Relaxed structures from a DFT study of Hf on W's site at the coherent twin boundary on (112) in W (Im-3m)

They can include metastable forms and reference structures, such as a clean host or a free molecule. Learned potentials proposed many of the starting structures, and made any amorphous part.

A guest at one site (HfW167), relaxed in r2SCAN with the slip held:
168
Lattice="0 -8.9631 0 8.2331 4.4815 0 0 0 36.4246" pbc="T T T"
W 0.915 -6.722 1.202
W 3.661 -6.722 1.201
W 0.916 -2.241 1.202
W 3.66 -2.241 1.202
W 6.404 -2.241 1.201
W 6.404 2.241 1.202
W 0.003 -4.482 2.495
W 2.748 -4.482 2.494
W 5.494 -4.48 2.494
W 0.003 0 2.495
W 2.748 0 2.494
W 5.494 -0.002 2.494
W 1.838 -6.722 3.785
W 1.835 -2.241 3.791
W 4.579 -2.241 3.792
W 7.325 -2.241 3.792
W 4.579 2.241 3.788
W 7.323 2.241 3.789
W 0.926 -4.476 5.073
W 3.674 -4.485 5.07
W 6.41 -4.485 5.076
W 0.926 -0.006 5.073
W 3.674 0.003 5.07
W 6.41 0.004 5.076
W 8.222 -2.241 6.347
W 2.741 -6.722 6.376
W 2.742 -2.241 6.381
W 5.479 -2.241 6.375
W 5.49 2.241 6.373
W 8.224 2.241 6.376
W 4.583 -4.485 7.645
W 7.319 -4.48 7.645
W 1.852 -4.448 7.631
W 1.852 -0.033 7.631
W 4.583 0.003 7.645
W 7.319 -0.002 7.645
Hf 0.883 -6.722 9.022
W 3.708 -6.722 9.022
W 0.9 -2.241 9.022
W 3.653 -2.241 9.022
W 6.319 -2.241 9.022
W 6.4 2.241 9.022
W 4.583 -4.485 10.4
W 7.319 -4.48 10.399
W 1.852 -4.448 10.414
W 1.852 -0.033 10.414
W 4.583 0.003 10.4
W 7.319 -0.002 10.399
W 2.741 -6.722 11.669
W 2.742 -2.241 11.664
W 5.479 -2.241 11.67
W 8.222 -2.241 11.698
W 5.49 2.241 11.672
W 8.224 2.241 11.669
W 0.926 -4.476 12.972
W 3.674 -4.485 12.975
W 6.41 -4.485 12.968
W 0.926 -0.006 12.972
W 3.674 0.003 12.975
W 6.41 0.004 12.968
W 1.838 -6.722 14.259
W 1.835 -2.241 14.254
W 4.579 -2.241 14.253
W 7.325 -2.241 14.253
W 4.579 2.241 14.256
W 7.323 2.241 14.256
W 0.003 -4.482 15.549
W 0.003 0 15.549
W 2.748 -4.482 15.551
W 5.494 -4.48 15.551
W 2.748 0 15.551
W 5.494 -0.002 15.551
W 0.915 -6.722 16.843
W 3.661 -6.722 16.844
W 0.916 -2.241 16.843
W 3.66 -2.241 16.843
W 6.404 -2.241 16.843
W 6.404 2.241 16.843
W 1.829 -4.482 18.137
W 4.573 -4.482 18.138
W 7.318 -4.482 18.138
W 1.829 0 18.137
W 4.573 0 18.138
W 7.318 0 18.138
W 2.742 -6.722 19.431
W 2.742 -2.241 19.431
W 5.487 -2.241 19.43
W 8.231 -2.241 19.43
W 5.487 2.241 19.431
W 8.232 2.241 19.43
W 0.911 -4.481 20.725
W 3.655 -4.481 20.725
W 6.4 -4.482 20.725
W 0.911 0 20.725
W 3.655 0 20.725
W 6.4 0 20.725
W 1.823 -6.722 22.019
W 1.823 -2.241 22.019
W 4.567 -2.241 22.019
W 7.311 -2.241 22.019
W 4.567 2.241 22.019
W 7.311 2.241 22.019
W 2.734 -4.482 23.305
W 5.478 -4.482 23.305
W 8.223 -4.481 23.305
W 2.734 0 23.305
W 5.478 0 23.305
W 8.223 0 23.305
W 0.916 -6.722 24.604
W 3.66 -6.722 24.604
W 0.916 -2.241 24.603
W 3.66 -2.241 24.603
W 6.405 -2.241 24.603
W 6.405 2.241 24.603
W 1.825 -4.481 25.866
W 4.569 -4.482 25.866
W 7.314 -4.482 25.866
W 1.825 0 25.866
W 4.569 0 25.866
W 7.314 0 25.866
W 0.015 -6.722 27.235
W 2.76 -6.722 27.235
W 0.015 -2.241 27.235
W 2.76 -2.241 27.235
W 5.504 -2.241 27.235
W 5.504 2.241 27.235
W 1.825 -4.481 28.603
W 4.569 -4.482 28.603
W 7.314 -4.482 28.603
W 1.825 0 28.603
W 4.569 0 28.603
W 7.314 0 28.603
W 0.916 -6.722 29.866
W 3.66 -6.722 29.866
W 0.916 -2.241 29.866
W 3.66 -2.241 29.866
W 6.405 -2.241 29.866
W 6.405 2.241 29.866
W 2.734 -4.482 31.165
W 5.478 -4.482 31.165
W 8.223 -4.481 31.164
W 2.734 0 31.165
W 5.478 0 31.165
W 8.223 0 31.164
W 1.823 -6.722 32.45
W 1.823 -2.241 32.45
W 4.567 -2.241 32.45
W 7.311 -2.241 32.45
W 4.567 2.241 32.45
W 7.311 2.241 32.45
W 0.911 -4.481 33.744
W 3.655 -4.481 33.745
W 6.4 -4.482 33.744
W 0.911 0 33.744
W 3.655 0 33.745
W 6.4 0 33.744
W 2.742 -6.722 35.039
W 2.742 -2.241 35.039
W 5.487 -2.241 35.039
W 8.231 -2.241 35.039
W 5.487 2.241 35.038
W 8.232 2.241 35.039
W 1.829 -4.482 36.332
W 4.573 -4.482 36.332
W 7.318 -4.482 36.332
W 1.829 0 36.332
W 4.573 0 36.332
W 7.318 0 36.332

A guest at one site (HfW167), relaxed in r2SCAN with the slip held:
168
Lattice="0 -8.9631 0 8.2331 4.4815 0 0 0 36.4246" pbc="T T T"
W 0.914 -6.722 1.201
W 3.658 -6.723 1.2
W 0.914 -2.241 1.201
W 3.658 -2.24 1.2
W 6.405 -2.242 1.201
W 6.405 2.242 1.201
W 0.003 -4.482 2.492
W 2.747 -4.482 2.495
W 5.489 -4.482 2.496
W 0.005 0 2.5
W 2.749 0 2.487
W 5.49 0 2.493
W 1.837 -6.718 3.785
W 1.837 -2.245 3.785
W 4.585 -2.238 3.783
W 7.32 -2.237 3.787
W 4.585 2.238 3.783
W 7.32 2.237 3.787
W 0.919 -4.482 5.074
W 3.67 -4.482 5.08
W 6.411 -4.482 5.076
W 0.914 0 5.052
W 3.67 0 5.085
W 6.424 0 5.069
W 0.006 -6.729 6.385
W 2.764 -6.691 6.361
W 2.764 -2.272 6.361
W 0.006 -2.234 6.385
W 5.495 -2.242 6.373
W 5.495 2.242 6.373
W 1.851 -4.482 7.649
W 4.668 0 7.639
W 7.337 0 7.637
W 4.602 -4.482 7.65
W 7.287 -4.482 7.652
Hf 1.884 0 7.699
W 3.648 -6.708 9.033
W 3.648 -2.255 9.033
W 6.392 -2.237 9.033
W 6.392 2.237 9.033
W 0.894 -6.663 9.054
W 0.894 -2.3 9.054
W 1.828 -4.482 10.408
W 4.576 -4.482 10.393
W 7.332 -4.482 10.39
W 4.545 0 10.384
W 7.304 0 10.402
W 1.812 0 10.467
W 2.74 -6.713 11.675
W 2.74 -2.25 11.675
W 5.482 -2.241 11.665
W 8.217 -2.233 11.675
W 5.482 2.241 11.665
W 8.217 2.233 11.675
W 0.917 -4.482 12.97
W 3.666 -4.482 12.963
W 6.409 -4.482 12.965
W 0.922 0 12.966
W 3.672 0 12.97
W 6.402 0 12.966
W 1.835 -6.721 14.256
W 1.835 -2.242 14.256
W 4.579 -2.241 14.254
W 7.323 -2.243 14.253
W 4.579 2.241 14.254
W 7.323 2.243 14.253
W 0.002 -4.482 15.548
W 2.747 -4.482 15.548
W 5.491 -4.482 15.546
W 2.747 0 15.547
W 5.494 0 15.549
W 0.002 0 15.553
W 0.917 -6.722 16.843
W 3.662 -6.723 16.842
W 0.917 -2.241 16.843
W 3.662 -2.24 16.842
W 6.405 -2.24 16.844
W 6.405 2.24 16.844
W 1.832 -4.482 18.135
W 4.576 -4.482 18.136
W 7.32 -4.482 18.135
W 1.833 0 18.137
W 4.575 0 18.136
W 7.32 0 18.136
W 0.002 -6.722 19.429
W 2.747 -6.722 19.43
W 0.002 -2.241 19.429
W 2.747 -2.241 19.43
W 5.491 -2.241 19.429
W 5.491 2.241 19.429
W 0.916 -4.482 20.723
W 3.66 -4.482 20.723
W 6.404 -4.482 20.724
W 0.915 0 20.723
W 3.66 0 20.723
W 6.404 0 20.723
W 1.827 -6.722 22.017
W 1.827 -2.241 22.017
W 4.571 -2.241 22.018
W 7.316 -2.241 22.018
W 4.571 2.241 22.018
W 7.316 2.241 22.018
W 2.738 -4.482 23.303
W 5.483 -4.482 23.303
W 8.228 -4.482 23.304
W 2.738 0 23.303
W 5.483 0 23.304
W 8.227 0 23.303
W 0.92 -6.722 24.602
W 3.665 -6.722 24.602
W 0.92 -2.241 24.602
W 3.665 -2.241 24.602
W 6.409 -2.241 24.602
W 6.409 2.241 24.602
W 1.83 -4.482 25.864
W 4.573 -4.482 25.864
W 7.317 -4.482 25.865
W 1.83 0 25.865
W 4.573 0 25.865
W 7.318 0 25.866
W 0.014 -6.722 27.233
W 2.759 -6.722 27.232
W 0.014 -2.241 27.233
W 2.759 -2.241 27.232
W 5.504 -2.241 27.234
W 5.504 2.241 27.234
W 1.819 -4.482 28.602
W 4.565 -4.482 28.602
W 7.309 -4.482 28.602
W 1.819 0 28.603
W 4.565 0 28.602
W 7.309 0 28.603
W 0.911 -6.722 29.865
W 3.655 -6.722 29.864
W 0.911 -2.241 29.865
W 3.655 -2.241 29.864
W 6.4 -2.241 29.864
W 6.4 2.241 29.864
W 2.729 -4.482 31.164
W 5.473 -4.482 31.163
W 8.217 -4.482 31.164
W 2.729 0 31.163
W 5.472 0 31.163
W 8.217 0 31.163
W 1.817 -6.722 32.448
W 1.817 -2.241 32.448
W 4.562 -2.241 32.449
W 7.306 -2.241 32.448
W 4.562 2.241 32.449
W 7.306 2.241 32.448
W 0.906 -4.482 33.744
W 3.65 -4.482 33.743
W 6.395 -4.482 33.744
W 0.906 0 33.742
W 3.649 0 33.744
W 6.395 0 33.743
W 2.738 -6.723 35.038
W 2.738 -2.24 35.038
W 5.482 -2.24 35.037
W 8.228 -2.241 35.037
W 5.482 2.24 35.037
W 8.228 2.241 35.037
W 1.826 -4.482 36.331
W 4.571 -4.482 36.332
W 7.314 -4.482 36.331
W 1.825 0 36.334
W 4.572 0 36.33
W 7.314 0 36.331

A guest at one site (HfW167), relaxed in r2SCAN with the slip held:
168
Lattice="0 -8.9631 0 8.2331 4.4815 0 0 0 36.4246" pbc="T T T"
W 0.921 -6.722 1.193
W 3.662 -6.722 1.198
W 0.917 -2.241 1.202
W 3.661 -2.241 1.204
W 6.408 -2.241 1.206
W 6.406 2.241 1.2
W 0.004 -4.475 2.491
W 2.751 -4.484 2.489
W 5.487 -4.486 2.492
W 0.004 -0.006 2.491
W 2.751 0.002 2.489
W 5.487 0.004 2.492
W 1.834 -6.722 3.79
W 1.834 -2.241 3.795
W 4.57 -2.241 3.79
W 7.309 -2.241 3.752
W 4.578 2.241 3.785
W 7.312 2.241 3.788
W 3.666 -4.481 5.077
W 6.405 -4.483 5.083
W 0.933 -4.448 5.063
W 0.933 -0.034 5.063
W 3.666 0 5.077
W 6.405 0.002 5.083
W 2.774 -6.722 6.38
W 2.746 -2.241 6.391
W 5.439 -2.241 6.386
Hf 8.221 -2.241 6.392
W 5.47 2.241 6.379
W 8.227 2.241 6.385
W 1.836 -4.479 7.656
W 4.571 -4.482 7.659
W 7.3 -4.52 7.681
W 1.836 -0.003 7.656
W 4.571 0.001 7.659
W 7.3 0.039 7.681
W 3.648 -6.722 9.032
W 0.91 -2.241 9.038
W 3.645 -2.241 9.037
W 6.391 -2.241 9.035
W 6.392 2.241 9.021
W 0.918 -6.722 9.066
W 1.842 -4.477 10.407
W 4.586 -4.482 10.4
W 7.333 -4.479 10.415
W 1.842 -0.005 10.407
W 4.586 0.001 10.4
W 7.333 -0.002 10.415
W 0.003 -6.722 11.677
W 2.75 -6.722 11.668
W 0 -2.241 11.666
W 2.748 -2.241 11.667
W 5.492 -2.241 11.666
W 5.492 2.241 11.666
W 0.932 -4.481 12.968
W 3.675 -4.481 12.966
W 6.418 -4.481 12.967
W 0.932 0 12.968
W 3.675 0 12.966
W 6.418 0 12.967
W 1.84 -6.722 14.254
W 1.838 -2.241 14.252
W 4.583 -2.241 14.251
W 7.328 -2.241 14.252
W 4.583 2.241 14.253
W 7.327 2.241 14.252
W 0.005 -4.481 15.548
W 2.75 -4.481 15.548
W 5.494 -4.482 15.548
W 0.005 0 15.548
W 2.75 0 15.548
W 5.494 0 15.548
W 0.917 -6.722 16.841
W 3.661 -6.722 16.841
W 0.917 -2.241 16.841
W 3.661 -2.241 16.841
W 6.405 -2.241 16.842
W 6.405 2.241 16.841
W 1.829 -4.482 18.135
W 4.573 -4.482 18.135
W 7.318 -4.481 18.135
W 1.829 0 18.135
W 4.573 0 18.135
W 7.318 0 18.135
W 2.741 -6.722 19.428
W 2.742 -2.241 19.428
W 5.486 -2.241 19.428
W 8.23 -2.241 19.428
W 5.486 2.241 19.428
W 8.23 2.241 19.428
W 0.909 -4.482 20.722
W 3.653 -4.482 20.722
W 6.397 -4.482 20.722
W 0.909 0 20.722
W 3.653 0 20.722
W 6.397 0 20.722
W 1.82 -6.722 22.017
W 1.82 -2.241 22.017
W 4.564 -2.241 22.017
W 7.308 -2.241 22.017
W 4.564 2.241 22.017
W 7.308 2.241 22.017
W 2.73 -4.482 23.302
W 5.474 -4.482 23.302
W 8.219 -4.482 23.302
W 2.73 0 23.302
W 5.474 0 23.302
W 8.219 0 23.302
W 0.911 -6.722 24.601
W 3.655 -6.722 24.601
W 0.911 -2.241 24.601
W 3.655 -2.241 24.601
W 6.4 -2.241 24.601
W 6.4 2.241 24.601
W 1.819 -4.482 25.863
W 4.563 -4.482 25.864
W 7.308 -4.481 25.864
W 1.819 0 25.863
W 4.563 0 25.864
W 7.308 0 25.864
W 0.008 -6.722 27.232
W 2.753 -6.722 27.233
W 0.009 -2.241 27.233
W 2.753 -2.241 27.232
W 5.497 -2.241 27.233
W 5.498 2.241 27.233
W 1.826 -4.482 28.6
W 4.571 -4.481 28.602
W 7.315 -4.481 28.601
W 1.826 0 28.6
W 4.571 0 28.602
W 7.315 0 28.601
W 0.919 -6.722 29.864
W 3.663 -6.722 29.864
W 0.919 -2.241 29.864
W 3.663 -2.241 29.864
W 6.407 -2.241 29.865
W 6.407 2.241 29.864
W 2.738 -4.481 31.163
W 5.482 -4.482 31.162
W 8.227 -4.482 31.162
W 2.738 0 31.163
W 5.482 0 31.162
W 8.227 0 31.162
W 1.827 -6.722 32.448
W 1.827 -2.241 32.448
W 4.572 -2.241 32.449
W 7.316 -2.241 32.447
W 4.572 2.241 32.448
W 7.316 2.241 32.448
W 0.916 -4.482 33.743
W 3.66 -4.482 33.742
W 6.405 -4.482 33.742
W 0.916 0 33.743
W 3.66 0 33.742
W 6.405 0 33.742
W 0.002 -6.722 35.039
W 2.749 -6.722 35.036
W 0.003 -2.241 35.038
W 2.747 -2.241 35.038
W 5.491 -2.241 35.037
W 5.491 2.241 35.037
W 1.834 -4.482 36.331
W 4.58 -4.48 36.331
W 7.322 -4.482 36.332
W 1.834 0 36.331
W 4.58 -0.001 36.331
W 7.322 0 36.332

A guest at one site (HfW167), relaxed in r2SCAN with the slip held:
168
Lattice="0 -8.9631 0 8.2331 4.4815 0 0 0 36.4246" pbc="T T T"
Hf 0.916 -6.722 1.212
W 3.701 -6.722 1.21
W 0.917 -2.241 1.212
W 3.671 -2.241 1.217
W 6.365 -2.241 1.213
W 6.394 2.241 1.205
W 2.753 -4.48 2.512
W 5.493 -4.482 2.515
W 2.753 -0.002 2.512
W 5.493 0 2.515
W 8.223 0.036 2.528
W 8.223 4.446 2.528
W 1.85 -6.722 3.846
W 1.847 -2.241 3.813
W 4.581 -2.241 3.817
W 7.326 -2.241 3.813
W 4.589 2.241 3.812
W 7.326 2.241 3.807
W 0.925 -4.476 5.102
W 3.675 -4.477 5.101
W 6.412 -4.48 5.104
W 0.925 -0.006 5.102
W 3.675 -0.004 5.101
W 6.412 -0.001 5.104
W 2.742 -6.722 6.394
W 0.001 -2.241 6.396
W 2.745 -2.241 6.399
W 5.489 -2.241 6.401
W 8.228 -2.241 6.404
W 5.49 2.241 6.394
W 1.835 -4.481 7.661
W 4.578 -4.483 7.662
W 7.323 -4.482 7.663
W 1.835 0 7.661
W 4.578 0.001 7.662
W 7.323 0 7.663
W 0.904 -6.722 9.029
W 3.649 -6.722 9.03
W 0.903 -2.241 9.031
W 3.648 -2.241 9.031
W 6.392 -2.241 9.031
W 6.392 2.241 9.031
W 1.837 -4.481 10.4
W 4.581 -4.482 10.401
W 7.326 -4.481 10.401
W 1.837 0 10.4
W 4.581 0 10.401
W 7.326 0 10.401
W 0 -6.722 11.663
W 2.744 -6.722 11.662
W 0 -2.241 11.663
W 2.745 -2.241 11.663
W 5.489 -2.241 11.663
W 5.489 2.241 11.662
W 0.927 -4.481 12.962
W 3.671 -4.482 12.961
W 6.415 -4.482 12.962
W 0.927 0 12.962
W 3.671 0 12.961
W 6.415 0 12.962
W 1.837 -6.722 14.247
W 1.837 -2.241 14.247
W 4.582 -2.241 14.247
W 7.326 -2.241 14.247
W 4.582 2.241 14.247
W 7.326 2.241 14.247
W 0.005 -4.482 15.542
W 2.749 -4.481 15.542
W 5.493 -4.481 15.542
W 0.005 0 15.542
W 2.749 0 15.542
W 5.493 0 15.542
W 0.917 -6.722 16.836
W 3.661 -6.722 16.836
W 0.916 -2.241 16.836
W 3.661 -2.241 16.836
W 6.405 -2.241 16.836
W 6.405 2.241 16.836
W 1.83 -4.482 18.129
W 4.574 -4.482 18.129
W 7.319 -4.481 18.129
W 1.83 0 18.129
W 4.574 0 18.129
W 7.319 0 18.129
W 2.743 -6.722 19.423
W 2.743 -2.241 19.423
W 5.487 -2.241 19.423
W 8.232 -2.241 19.423
W 5.487 2.241 19.423
W 8.232 2.241 19.423
W 0.911 -4.481 20.717
W 3.655 -4.482 20.717
W 6.399 -4.482 20.717
W 0.911 0 20.717
W 3.655 0 20.717
W 6.399 0 20.717
W 1.822 -6.722 22.012
W 1.822 -2.241 22.012
W 4.566 -2.241 22.012
W 7.311 -2.241 22.012
W 4.566 2.241 22.012
W 7.311 2.241 22.012
W 2.732 -4.481 23.297
W 5.477 -4.481 23.297
W 8.221 -4.481 23.297
W 2.732 0 23.297
W 5.477 0 23.297
W 8.221 0 23.297
W 0.914 -6.722 24.596
W 3.658 -6.722 24.596
W 0.914 -2.241 24.596
W 3.658 -2.241 24.596
W 6.403 -2.241 24.597
W 6.403 2.241 24.596
W 1.822 -4.481 25.859
W 4.566 -4.481 25.858
W 7.31 -4.482 25.859
W 1.822 0 25.859
W 4.566 0 25.858
W 7.31 0 25.859
W 0.011 -6.722 27.228
W 2.755 -6.722 27.228
W 0.011 -2.241 27.229
W 2.756 -2.241 27.228
W 5.501 -2.241 27.228
W 5.499 2.241 27.227
W 1.824 -4.482 28.597
W 4.569 -4.482 28.595
W 7.313 -4.482 28.597
W 1.824 0 28.597
W 4.569 0 28.595
W 7.313 0 28.597
W 0.914 -6.722 29.861
W 3.661 -6.722 29.859
W 0.916 -2.241 29.86
W 3.66 -2.241 29.86
W 6.403 -2.241 29.86
W 6.404 2.241 29.86
W 2.734 -4.482 31.159
W 5.48 -4.481 31.159
W 8.222 -4.482 31.16
W 2.734 0 31.159
W 5.48 -0.001 31.159
W 8.222 0 31.16
W 1.826 -6.722 32.44
W 1.822 -2.241 32.448
W 4.564 -2.241 32.449
W 7.312 -2.241 32.449
W 4.566 2.241 32.442
W 7.31 2.241 32.445
W 0.911 -4.476 33.738
W 3.658 -4.483 33.736
W 6.394 -4.486 33.739
W 0.911 -0.006 33.738
W 3.658 0.002 33.736
W 6.394 0.004 33.739
W 2.743 -6.722 35.036
W 2.742 -2.241 35.043
W 5.479 -2.241 35.037
W 8.219 -2.241 35.003
W 5.487 2.241 35.032
W 8.221 2.241 35.035
W 4.574 -4.481 36.332
W 7.314 -4.483 36.336
W 1.843 -4.447 36.319
W 1.843 -0.035 36.319
W 4.574 -0.001 36.332
W 7.314 0.002 36.336

A guest at one site (HfW167), relaxed in r2SCAN with the slip held:
168
Lattice="0 -8.9631 0 8.2331 4.4815 0 0 0 36.4246" pbc="T T T"
W 0.902 -6.687 1.233
W 3.665 -6.721 1.217
W 0.902 -2.276 1.233
W 3.665 -2.242 1.217
W 6.405 -2.24 1.22
W 6.405 2.24 1.22
W 0.005 -4.482 2.51
W 2.759 -4.482 2.517
W 5.492 -4.482 2.52
W 0.004 0 2.516
W 2.761 0 2.549
W 5.501 0 2.516
W 1.836 -6.717 3.815
W 1.836 -2.246 3.815
W 4.586 -2.245 3.814
W 7.322 -2.242 3.817
W 4.586 2.245 3.814
W 7.322 2.242 3.817
W 0.927 -4.482 5.096
W 3.671 -4.482 5.099
W 6.415 -4.482 5.101
W 0.922 0 5.104
W 3.671 0 5.094
W 6.417 0 5.095
W 2.744 -6.722 6.397
W 2.744 -2.241 6.397
W 5.487 -2.24 6.398
W 8.232 -2.241 6.399
W 5.487 2.24 6.398
W 8.232 2.241 6.399
W 1.835 -4.482 7.661
W 4.58 -4.482 7.661
W 7.323 -4.482 7.662
W 1.838 0 7.658
W 4.58 0 7.661
W 7.323 0 7.661
W 0.904 -6.723 9.03
W 3.648 -6.722 9.031
W 0.904 -2.24 9.03
W 3.648 -2.241 9.031
W 6.393 -2.241 9.031
W 6.393 2.241 9.031
W 1.837 -4.482 10.4
W 4.581 -4.482 10.4
W 7.325 -4.482 10.4
W 1.837 0 10.4
W 4.582 0 10.4
W 7.327 0 10.4
W 0.001 -6.722 11.662
W 2.745 -6.723 11.662
W 0.001 -2.241 11.662
W 2.745 -2.24 11.662
W 5.489 -2.241 11.662
W 5.489 2.241 11.662
W 0.927 -4.482 12.961
W 3.671 -4.482 12.961
W 6.416 -4.482 12.961
W 0.927 0 12.961
W 3.671 0 12.961
W 6.416 0 12.961
W 1.837 -6.722 14.246
W 1.837 -2.241 14.246
W 4.582 -2.241 14.246
W 7.326 -2.241 14.246
W 4.582 2.241 14.246
W 7.326 2.241 14.246
W 0.004 -4.482 15.541
W 2.749 -4.482 15.541
W 5.493 -4.482 15.541
W 0.004 0 15.541
W 2.749 0 15.541
W 5.493 0 15.541
W 0.916 -6.722 16.835
W 3.661 -6.722 16.835
W 0.916 -2.241 16.835
W 3.661 -2.241 16.835
W 6.405 -2.241 16.835
W 6.405 2.241 16.835
W 1.83 -4.482 18.128
W 4.574 -4.482 18.128
W 7.318 -4.482 18.129
W 1.83 0 18.128
W 4.574 0 18.128
W 7.318 0 18.128
W 2.743 -6.722 19.422
W 2.743 -2.241 19.422
W 5.487 -2.241 19.422
W 8.231 -2.241 19.422
W 5.487 2.241 19.422
W 8.231 2.241 19.422
W 0.91 -4.482 20.716
W 3.655 -4.482 20.716
W 6.399 -4.482 20.716
W 0.91 0 20.716
W 3.655 0 20.716
W 6.399 0 20.716
W 1.822 -6.722 22.011
W 1.822 -2.241 22.011
W 4.566 -2.241 22.011
W 7.311 -2.241 22.011
W 4.566 2.241 22.011
W 7.311 2.241 22.011
W 2.732 -4.482 23.296
W 5.477 -4.482 23.296
W 8.221 -4.482 23.296
W 2.732 0 23.296
W 5.477 0 23.296
W 8.221 0 23.296
W 0.914 -6.723 24.595
W 3.659 -6.722 24.595
W 0.914 -2.24 24.595
W 3.659 -2.241 24.595
W 6.403 -2.241 24.595
W 6.403 2.241 24.595
W 1.822 -4.482 25.857
W 4.566 -4.482 25.857
W 7.31 -4.482 25.857
W 1.822 0 25.857
W 4.567 0 25.857
W 7.311 0 25.857
W 0.011 -6.722 27.226
W 2.755 -6.723 27.227
W 0.011 -2.241 27.226
W 2.755 -2.24 27.227
W 5.5 -2.241 27.226
W 5.5 2.241 27.226
W 1.824 -4.482 28.596
W 4.569 -4.482 28.596
W 7.313 -4.482 28.596
W 1.821 0 28.599
W 4.569 0 28.595
W 7.312 0 28.596
W 0.916 -6.722 29.86
W 3.66 -6.723 29.858
W 0.916 -2.241 29.86
W 3.66 -2.241 29.858
W 6.406 -2.241 29.859
W 6.406 2.241 29.859
W 2.733 -4.482 31.161
W 5.476 -4.482 31.162
W 8.222 -4.482 31.163
W 2.737 0 31.153
W 5.477 0 31.156
W 8.221 0 31.158
W 1.823 -6.717 32.442
W 1.823 -2.246 32.442
W 4.57 -2.24 32.44
W 7.306 -2.237 32.443
W 4.57 2.24 32.44
W 7.306 2.237 32.443
W 0.901 -4.482 33.74
W 3.654 -4.482 33.747
W 6.392 -4.482 33.741
W 0.898 0 33.708
W 3.655 0 33.741
W 6.4 0 33.737
W 2.757 -6.687 35.024
W 2.757 -2.276 35.024
W 5.488 -2.241 35.037
W 8.227 -2.239 35.04
W 5.488 2.241 35.037
W 8.227 2.239 35.04
W 1.83 -4.482 36.341
W 4.585 -4.482 36.346
W 7.278 -4.482 36.343
Hf 1.83 0 36.341
W 4.614 0 36.339
W 7.308 0 36.336
